Relaxed crystal structures

Li5SbO5 (C2/m), relaxed in PBE:
{"group": "C2/m", "cell": {"a": 9.797, "b": 4.065, "c": 5.86, "beta": 109.06}, "sites": [["Li", "2a", 0, 0, 0], ["Li", "4i", 0.2869, 0, 0.1568], ["Li", "4i", 0.3109, 0, 0.6386], ["Sb", "2c", 0, 0, 0.5], ["O", "2d", 0, 0.5, 0.5], ["O", "4i", 0.1439, 0, 0.3251], ["O", "4i", 0.1581, 0, 0.8175]]}

Li3TaO4 (P2/c), relaxed in PBE:
{"group": "P2/c", "cell": {"a": 5.165, "b": 6.098, "c": 5.151, "beta": 108.59}, "sites": [["Ta", "2e", 0, 0.1553, 0.25], ["Li", "2e", 0, 0.625, 0.25], ["Li", "2f", 0.5, 0.4198, 0.25], ["Li", "2f", 0.5, 0.8704, 0.25], ["O", "4g", 0.2228, 0.1075, 0.0005], ["O", "4g", 0.2433, 0.3622, 0.4796]]}

Li2WO4 (I-42d), relaxed in PBE:
{"group": "I-42d", "cell": {"a": 7.246, "c": 6.976}, "sites": [["W", "4b", 0, 0, 0.5], ["Li", "8d", 0.1272, 0.25, 0.125], ["O", "16e", 0.2977, 0.4714, 0.1453]]}

Li2HfO3 (C2/m), relaxed in PBE:
{"group": "C2/m", "cell": {"a": 5.43, "b": 9.302, "c": 5.301, "beta": 110.85}, "sites": [["Hf", "4g", 0, 0.168, 0], ["Li", "2b", 0, 0.5, 0], ["Li", "2c", 0, 0, 0.5], ["Li", "4h", 0, 0.3451, 0.5], ["O", "4i", 0.2262, 0, 0.2402], ["O", "8j", 0.2565, 0.3244, 0.231]]}

Li3TaO4 (Pmn21), relaxed in PBE:
{"group": "Pmn2_1", "cell": {"a": 6.554, "b": 5.651, "c": 5.023}, "sites": [["Ta", "2a", 0, 0.8356, 0], ["Li", "4b", 0.2466, 0.3386, 0.9939], ["Li", "2a", 0.5, 0.8161, 0.9954], ["O", "4b", 0.2348, 0.6758, 0.8889], ["O", "2a", 0, 0.1515, 0.8898], ["O", "2a", 0.5, 0.167, 0.872]]}

SbPO4 (P21/m), relaxed in PBE:
{"group": "P2_1/m", "cell": {"a": 5.348, "b": 6.904, "c": 4.891, "beta": 96.93}, "sites": [["Sb", "2e", 0.1979, 0.25, 0.1905], ["P", "2e", 0.6117, 0.25, 0.7266], ["O", "2e", 0.3411, 0.25, 0.8248], ["O", "2e", 0.5558, 0.25, 0.404], ["O", "4f", 0.7672, 0.0711, 0.8275]]}
